Relaxed structures from a DFT study of the gas-phase abstraction MoCl4 + SiH3 → MoCl3 + SiH3Cl

They can include metastable forms and fragments. Learned potentials proposed many of the starting structures.

The products' complex (4 Cl, 3 H, 1 Mo and 1 Si atoms, quartet), relaxed in ωB97X-D3(BJ):
9
pbc="F F F"
Mo 1.31 1.177 0.986
Cl -0.794 1.934 1.251
Cl 2.513 0.5 2.753
Cl 0.326 -1.54 0.42
Cl 2.321 1.492 -0.993
Si -1.185 -0.973 -0.893
H -2.4 -0.715 -0.098
H -1.375 -2.108 -1.822
H -0.716 0.233 -1.604

The reactants' complex (4 Cl, 3 H, 1 Mo and 1 Si atoms, quartet), relaxed in ωB97X-D3(BJ):
9
pbc="F F F"
Mo 0.548 -0.527 -1.034
Cl 0.838 -2.042 0.603
Cl 1.517 -1.457 -2.873
Cl 1.673 1.392 -0.696
Cl -1.606 -0.224 -1.61
Si -0.612 0.589 1.157
H -1.133 1.9 0.717
H 0.458 0.711 2.167
H -1.683 -0.341 1.569
